Relaxed structures from a DFT study of the step aniline → NHPh* + H* (aniline dissociates at a bond to H) on bare Cu(111)

They can include metastable forms, forms that only their symmetry keeps from distorting, and reference structures, such as a clean host or a free molecule. Many lattices were held, and may come from another functional. Learned potentials proposed many of the starting structures, and made any amorphous part.

A slab (6 C, 64 Cu, 7 H and 1 N atoms), relaxed in r2SCAN+rVV10 with the first 32 atoms held:
78
Lattice="10.07 0 0 -5.035 8.7209 0 0 0 20" pbc="T T F"
Cu 0 1.454 4.75
Cu 2.518 1.454 4.75
Cu 5.035 1.454 4.75
Cu 7.553 1.454 4.75
Cu -1.259 3.634 4.75
Cu 1.259 3.634 4.75
Cu 3.776 3.634 4.75
Cu 6.294 3.634 4.75
Cu -2.517 5.814 4.75
Cu 0 5.814 4.75
Cu 2.517 5.814 4.75
Cu 5.035 5.814 4.75
Cu -3.776 7.994 4.75
Cu -1.259 7.994 4.75
Cu 1.259 7.994 4.75
Cu 3.776 7.994 4.75
Cu 1.259 0.727 6.806
Cu 3.776 0.727 6.806
Cu 6.294 0.727 6.806
Cu 8.811 0.727 6.806
Cu 0 2.907 6.806
Cu 2.517 2.907 6.806
Cu 5.035 2.907 6.806
Cu 7.552 2.907 6.806
Cu -1.259 5.087 6.806
Cu 1.259 5.087 6.806
Cu 3.776 5.087 6.806
Cu 6.294 5.087 6.806
Cu -2.518 7.267 6.806
Cu 0 7.267 6.806
Cu 2.518 7.267 6.806
Cu 5.035 7.267 6.806
Cu 2.48 0.018 8.848
Cu 4.996 0.02 8.825
Cu 1.229 2.191 8.845
Cu 3.754 2.199 8.837
Cu -0.041 4.369 8.848
Cu 2.498 4.376 8.826
Cu 5.023 4.368 8.841
Cu 7.519 4.371 8.806
Cu 1.229 6.552 8.828
Cu 7.516 0.027 8.854
Cu 10.028 0.024 8.872
Cu 6.292 2.186 8.907
Cu 8.768 2.186 8.896
Cu -1.302 6.547 8.853
Cu 6.27 6.548 8.854
Cu 3.743 6.58 8.857
Cu 1.245 3.685 10.842
Cu 1.144 7.977 10.816
Cu 0.034 1.535 10.89
Cu 2.52 1.48 10.872
Cu 4.977 1.467 10.874
Cu -1.32 3.689 10.877
Cu 3.748 3.66 10.862
Cu 6.248 3.658 10.926
Cu -2.564 5.827 10.917
Cu -0.037 5.836 10.871
Cu 2.462 5.816 10.858
Cu 4.974 5.833 10.855
Cu -3.8 7.996 10.869
Cu -1.312 8.008 10.875
Cu 3.688 7.979 10.903
Cu 7.475 1.436 11.038
H 7.501 4.391 11.87
N 8.229 0.371 12.566
C 9.481 0.641 13.143
H -0.828 2.781 13.061
H 2.653 8.435 13.121
C -0.116 1.97 13.204
H 4.938 7.311 13.604
C -4.771 8.337 13.618
C 1.188 2.247 13.656
H 1.521 3.28 13.703
C 2.025 1.22 14.063
C -3.493 8.627 14.068
H 3.035 1.434 14.392
H -2.852 7.817 14.401

A slab (6 C, 64 Cu, 7 H and 1 N atoms), relaxed in rev-vdW-DF2 with the first 32 atoms held:
78
Lattice="10.07 0 0 -5.035 8.7209 0 0 0 20" pbc="T T F"
Cu 0 1.454 4.75
Cu 2.518 1.454 4.75
Cu 5.035 1.454 4.75
Cu 7.553 1.454 4.75
Cu -1.259 3.634 4.75
Cu 1.259 3.634 4.75
Cu 3.776 3.634 4.75
Cu 6.294 3.634 4.75
Cu -2.517 5.814 4.75
Cu 0 5.814 4.75
Cu 2.517 5.814 4.75
Cu 5.035 5.814 4.75
Cu -3.776 7.994 4.75
Cu -1.259 7.994 4.75
Cu 1.259 7.994 4.75
Cu 3.776 7.994 4.75
Cu 1.259 0.727 6.806
Cu 3.776 0.727 6.806
Cu 6.294 0.727 6.806
Cu 8.811 0.727 6.806
Cu 0 2.907 6.806
Cu 2.517 2.907 6.806
Cu 5.035 2.907 6.806
Cu 7.552 2.907 6.806
Cu -1.259 5.087 6.806
Cu 1.259 5.087 6.806
Cu 3.776 5.087 6.806
Cu 6.294 5.087 6.806
Cu -2.518 7.267 6.806
Cu 0 7.267 6.806
Cu 2.518 7.267 6.806
Cu 5.035 7.267 6.806
Cu 7.519 4.371 8.844
Cu 2.485 0.016 8.877
Cu 4.998 0.021 8.859
Cu 7.52 0.026 8.894
Cu 10.028 0.021 8.904
Cu 1.229 2.192 8.878
Cu 3.756 2.199 8.872
Cu 6.292 2.186 8.949
Cu 8.769 2.187 8.932
Cu -0.039 4.371 8.883
Cu 2.497 4.377 8.862
Cu 5.021 4.368 8.879
Cu -1.3 6.548 8.891
Cu 6.27 6.546 8.888
Cu 1.23 6.551 8.862
Cu 3.743 6.579 8.899
Cu 2.514 1.476 10.944
Cu -1.311 3.683 10.947
Cu 1.244 3.677 10.92
Cu 3.748 3.656 10.942
Cu -0.035 5.834 10.948
Cu 2.466 5.817 10.936
Cu 4.98 5.834 10.937
Cu -3.796 8.001 10.932
Cu 1.149 7.979 10.881
Cu 0.034 1.522 10.955
Cu 4.98 1.466 10.955
Cu 6.248 3.654 11.006
Cu -2.562 5.833 11
Cu -1.312 8.01 10.956
Cu 3.703 7.987 10.992
Cu 7.489 1.441 11.131
H 7.509 4.389 11.955
N 8.219 0.36 12.66
H -0.858 2.792 13.168
H 2.589 8.452 13.21
C 9.438 0.644 13.319
C -0.161 1.976 13.393
H 4.861 7.308 13.825
C 1.112 2.26 13.926
C 5.218 8.343 13.864
H 1.449 3.301 13.971
C 1.918 1.234 14.409
C -3.602 8.638 14.398
H 2.912 1.453 14.805
H -2.981 7.825 14.785

A slab (6 C, 64 Cu, 7 H and 1 N atoms), relaxed in PBEsol with the first 32 atoms held:
78
Lattice="10.07 0 0 -5.035 8.7209 0 0 0 20" pbc="T T F"
Cu 0 1.454 4.75
Cu 2.518 1.454 4.75
Cu 5.035 1.454 4.75
Cu 7.553 1.454 4.75
Cu -1.259 3.634 4.75
Cu 1.259 3.634 4.75
Cu 3.776 3.634 4.75
Cu 6.294 3.634 4.75
Cu -2.517 5.814 4.75
Cu 0 5.814 4.75
Cu 2.517 5.814 4.75
Cu 5.035 5.814 4.75
Cu -3.776 7.994 4.75
Cu -1.259 7.994 4.75
Cu 1.259 7.994 4.75
Cu 3.776 7.994 4.75
Cu 1.259 0.727 6.806
Cu 3.776 0.727 6.806
Cu 6.294 0.727 6.806
Cu 8.811 0.727 6.806
Cu 0 2.907 6.806
Cu 2.517 2.907 6.806
Cu 5.035 2.907 6.806
Cu 7.552 2.907 6.806
Cu -1.259 5.087 6.806
Cu 1.259 5.087 6.806
Cu 3.776 5.087 6.806
Cu 6.294 5.087 6.806
Cu -2.518 7.267 6.806
Cu 0 7.267 6.806
Cu 2.518 7.267 6.806
Cu 5.035 7.267 6.806
Cu 2.48 0.017 8.85
Cu 4.997 0.02 8.826
Cu 3.753 2.199 8.837
Cu 2.496 4.375 8.828
Cu 5.022 4.369 8.841
Cu 7.52 4.37 8.81
Cu 1.229 6.552 8.829
Cu 7.517 0.026 8.856
Cu 10.028 0.025 8.878
Cu 1.226 2.19 8.851
Cu 6.293 2.185 8.906
Cu 8.77 2.185 8.901
Cu -0.039 4.369 8.85
Cu -1.301 6.547 8.853
Cu 6.269 6.549 8.855
Cu 3.743 6.579 8.861
Cu 1.144 7.976 10.819
Cu 0.038 1.533 10.914
Cu 2.522 1.478 10.877
Cu 4.978 1.466 10.875
Cu -1.317 3.687 10.882
Cu 1.247 3.683 10.851
Cu 3.749 3.659 10.863
Cu 6.249 3.656 10.923
Cu -2.563 5.827 10.918
Cu -0.038 5.835 10.873
Cu 2.463 5.817 10.86
Cu 4.977 5.831 10.862
Cu -3.798 7.995 10.876
Cu -1.312 8.007 10.877
Cu 3.689 7.98 10.911
Cu 7.475 1.434 11.042
H 7.502 4.389 11.862
N 8.224 0.373 12.549
H -0.848 2.806 13
C 9.474 0.657 13.122
C -0.12 1.992 13.148
H 2.636 8.443 13.116
C 1.178 2.282 13.623
H 1.512 3.326 13.649
H 4.92 7.329 13.648
C -4.788 8.365 13.647
C 2 1.266 14.093
C -3.522 8.671 14.129
H 3.009 1.492 14.449
H -2.886 7.865 14.51
